Relaxed crystal structures

V54N (P-4m2), no spin, relaxed in r2SCAN:
{"group": "P-4m2", "cell": {"a": 9.021, "c": 8.892}, "sites": [["N", "1a", 0, 0, 0], ["V", "4j", 0.1923, 0, 0.0851], ["V", "4j", 0.1664, 0, 0.4169], ["V", "4j", 0.1684, 0, 0.7497], ["V", "2g", 0, 0.5, 0.9125], ["V", "2g", 0, 0.5, 0.5803], ["V", "2g", 0, 0.5, 0.2467], ["V", "8l", 0.1693, 0.3378, 0.0837], ["V", "8l", 0.1632, 0.3317, 0.4152], ["V", "8l", 0.1711, 0.3375, 0.7443], ["V", "4k", 0.3346, 0.5, 0.9157], ["V", "4k", 0.332, 0.5, 0.5828], ["V", "4k", 0.3324, 0.5, 0.2484]]}

V20Si3C8Cl (P422), no spin, relaxed in r2SCAN:
{"group": "P422", "cell": {"a": 5.699, "c": 10.402}, "sites": [["Cl", "1a", 0, 0, 0], ["Si", "1b", 0, 0, 0.5], ["Si", "1c", 0.5, 0.5, 0], ["Si", "1d", 0.5, 0.5, 0.5], ["V", "2g", 0, 0, 0.251], ["V", "2h", 0.5, 0.5, 0.2479], ["V", "8p", 0.1558, 0.6521, 0.8837], ["V", "8p", 0.6563, 0.1561, 0.3829], ["C", "8p", 0.3526, 0.8533, 0.7509]]}

V20Si3C8P (P422), no spin, relaxed in r2SCAN:
{"group": "P422", "cell": {"a": 5.69, "c": 10.404}, "sites": [["P", "1a", 0, 0, 0], ["Si", "1b", 0, 0, 0.5], ["Si", "1c", 0.5, 0.5, 0], ["Si", "1d", 0.5, 0.5, 0.5], ["V", "2g", 0, 0, 0.2489], ["V", "2h", 0.5, 0.5, 0.2488], ["V", "8p", 0.1556, 0.6585, 0.885], ["V", "8p", 0.6569, 0.1568, 0.3827], ["C", "8p", 0.3544, 0.8539, 0.7506]]}

V5SiC2 (I4/mcm), relaxed in LDA:
{"group": "I4/mcm", "cell": {"a": 5.623, "c": 10.308}, "sites": [["V", "4c", 0, 0, 0], ["V", "16l", 0.1568, 0.6568, 0.133], ["Si", "4a", 0, 0, 0.25], ["C", "8h", 0.3553, 0.8553, 0]]}
